Relaxed structures: Im-3m V(110) on Fm-3m Fe3Al(110)

4 cells of V(110) on 1 of Fe3Al(110), with [1-10] along [1-10]; the film is strained by −3.4% and −3.4% in the plane and +4.6% along its normal. The learned potential PET-MAD placed the film on the substrate, for up to three pairs of terminations. DFT then relaxed up to 6 Å on each side of the interface, with the rest of the substrate held and the rest of the film rigid, and the same atoms of each slab alone.

The interface (Al6Fe18V24), relaxed in r2SCAN+rVV10:
48
Lattice="4.0691 0 0 0 5.7546 0 0 0 38.4" pbc="T T F"
Al 2.035 0 7.662
Fe 0 1.439 7.662
Fe 2.035 2.877 7.662
Fe 0 4.316 7.662
Fe 0 0 9.696
Fe 2.035 1.439 9.696
Al 0 2.877 9.696
Fe 2.035 4.316 9.696
Al 2.035 0 11.731
Fe 0 1.439 11.731
Fe 2.035 2.877 11.731
Fe 0 4.316 11.731
Fe 0 0 13.758
Fe 2.034 1.437 13.771
Al 0 2.877 13.751
Fe 2.034 4.318 13.771
Al 2.034 0 15.819
Fe 0 1.435 15.771
Fe 2.034 2.877 15.799
Fe 0 4.319 15.771
Fe 0 0 17.765
Al 0 2.877 17.777
Fe 2.034 1.405 17.897
Fe 2.034 4.35 17.897
V 2.035 0.001 19.905
V 2.035 2.878 19.868
V 0 1.416 19.965
V 0 4.339 19.965
V 0 0.001 22.145
V 2.035 1.447 22.093
V 0 2.878 22.127
V 2.035 4.309 22.093
V 2.035 0.002 24.322
V 0.001 1.443 24.316
V 2.035 2.879 24.319
V 0.001 4.315 24.316
V 0.001 0.001 26.54
V 2.035 1.44 26.54
V 0.001 2.879 26.54
V 2.035 4.317 26.54
V 0.002 1.438 28.738
V 2.036 2.876 28.738
V 0.002 4.315 28.738
V 2.036 5.753 28.738
V 2.036 1.436 30.809
V 0.002 2.874 30.809
V 2.036 4.313 30.809
V 0.002 5.752 30.809

The strained slab of Im-3m V(110) alone (V24), relaxed in r2SCAN+rVV10:
24
Lattice="4.0691 0 0 0 5.7546 0 0 0 24" pbc="T T F"
V 2.037 0.006 6.581
V 0.002 1.444 6.579
V 2.037 2.883 6.581
V 0.004 4.322 6.579
V 0.003 0.006 8.682
V 2.037 1.444 8.683
V 0.003 2.883 8.682
V 2.038 4.322 8.683
V 2.037 0.006 10.868
V 0.002 1.444 10.868
V 2.037 2.883 10.868
V 0.003 4.322 10.868
V 0.003 0.005 13.095
V 2.037 1.444 13.095
V 0.003 2.883 13.095
V 2.037 4.321 13.095
V 2.038 0.003 15.293
V 0.004 1.442 15.293
V 2.038 2.88 15.293
V 0.004 4.319 15.293
V 0.004 0.001 17.364
V 2.039 1.44 17.364
V 0.004 2.879 17.364
V 2.039 4.317 17.364
